Relaxed crystal structures

Hf2ZrInB4 (P3m1), relaxed in r2SCAN:
{"group": "P3m1", "cell": {"a": 3.186, "c": 11.874}, "sites": [["Hf", "1a", 0, 0, 0], ["Zr", "1a", 0, 0, 0.2888], ["Hf", "1a", 0, 0, 0.7145], ["In", "1b", "1/3", "2/3", 0.5032], ["B", "1b", "1/3", "2/3", 0.1456], ["B", "1c", "2/3", "1/3", 0.1459], ["B", "1b", "1/3", "2/3", 0.8541], ["B", "1c", "2/3", "1/3", 0.8531]]}

ScHf2ZrN4 (P4/mmm), relaxed in r2SCAN:
{"group": "P4/mmm", "cell": {"a": 3.204, "c": 9.048}, "sites": [["Sc", "1a", 0, 0, 0], ["Zr", "1b", 0, 0, 0.5], ["Hf", "2h", 0.5, 0.5, 0.2469], ["N", "1c", 0.5, 0.5, 0], ["N", "1d", 0.5, 0.5, 0.5], ["N", "2g", 0, 0, 0.2455]]}

Hf2ZrB4 (Immm), relaxed in r2SCAN:
{"group": "Immm", "cell": {"a": 3.525, "b": 14.645, "c": 3.193}, "sites": [["Zr", "2c", 0.5, 0.5, 0], ["Hf", "4g", 0, 0.1836, 0], ["B", "4g", 0, 0.3709, 0], ["B", "4h", 0, 0.4364, 0.5]]}

Hf3ZrB6 (Amm2), relaxed in r2SCAN:
{"group": "Amm2", "cell": {"a": 3.178, "b": 3.501, "c": 20.138}, "sites": [["Zr", "2b", 0.5, 0, 0.5684], ["Hf", "2a", 0, 0, 0.4324], ["Hf", "2a", 0, 0, 0.7034], ["Hf", "2b", 0.5, 0, 0.2983], ["B", "2a", 0, 0, 0.0227], ["B", "2b", 0.5, 0, 0.9774], ["B", "2a", 0, 0, 0.1146], ["B", "2b", 0.5, 0, 0.8871], ["B", "2b", 0.5, 0, 0.1617], ["B", "2a", 0, 0, 0.8402]]}

Hf3ZrB4 (Pmm2), relaxed in r2SCAN:
{"group": "Pmm2", "cell": {"a": 3.233, "b": 3.52, "c": 9.186}, "sites": [["Zr", "1d", 0.5, 0.5, 0.143], ["Hf", "1b", 0, 0.5, 0.8575], ["Hf", "1c", 0.5, 0, 0.6436], ["Hf", "1a", 0, 0, 0.3608], ["B", "1a", 0, 0, 0.0526], ["B", "1c", 0.5, 0, 0.9423], ["B", "1b", 0, 0.5, 0.5586], ["B", "1d", 0.5, 0.5, 0.4467]]}

Hf2ZrTaB4 (Pm), relaxed in r2SCAN:
{"group": "Pm", "cell": {"a": 6.922, "b": 3.199, "c": 4.861, "beta": 110.81}, "sites": [["Ta", "1b", 0.32, 0.5, 0.28], ["Zr", "1b", 0.8222, 0.5, 0.2854], ["Hf", "1a", 0.1803, 0, 0.706], ["Hf", "1a", 0.6745, 0, 0.7111], ["B", "1a", 0.037, 0, 0.1161], ["B", "1a", 0.5212, 0, 0.113], ["B", "1b", 0.9792, 0.5, 0.8922], ["B", "1b", 0.4683, 0.5, 0.8901]]}

Hf3ZrB4 (Pm), relaxed in r2SCAN:
{"group": "Pm", "cell": {"a": 6.552, "b": 3.227, "c": 4.947, "beta": 90.18}, "sites": [["Zr", "1a", 0.176, 0, 0.125], ["Hf", "1a", 0.6763, 0, 0.3742], ["Hf", "1b", 0.8201, 0.5, 0.8744], ["Hf", "1b", 0.3201, 0.5, 0.6255], ["B", "1a", 0.0257, 0, 0.5951], ["B", "1a", 0.5292, 0, 0.9047], ["B", "1b", 0.9673, 0.5, 0.4093], ["B", "1b", 0.4723, 0.5, 0.0913]]}

HfZrSi2 (Amm2), relaxed in r2SCAN:
{"group": "Amm2", "cell": {"a": 3.742, "b": 3.732, "c": 9.869}, "sites": [["Zr", "2b", 0.5, 0, 0.64], ["Hf", "2a", 0, 0, 0.349], ["Si", "2a", 0, 0, 0.0724], ["Si", "2b", 0.5, 0, 0.9158]]}

HfZrAlSi (Amm2), relaxed in PBEsol:
{"group": "Amm2", "cell": {"a": 3.813, "b": 3.759, "c": 10.057}, "sites": [["Zr", "2b", 0.5, 0, 0.652], ["Hf", "2a", 0, 0, 0.3599], ["Al", "2a", 0, 0, 0.0842], ["Si", "2b", 0.5, 0, 0.9265]]}

Hf3ZrB4N (Pmmm), relaxed in PBEsol:
{"group": "Pmmm", "cell": {"a": 3.164, "b": 3.414, "c": 9.604}, "sites": [["Hf", "1e", 0, 0.5, 0], ["Hf", "2t", 0.5, 0.5, 0.2778], ["Zr", "1c", 0, 0, 0.5], ["B", "2s", 0.5, 0, 0.0951], ["B", "2q", 0, 0, 0.1942], ["N", "1h", 0.5, 0.5, 0.5]]}
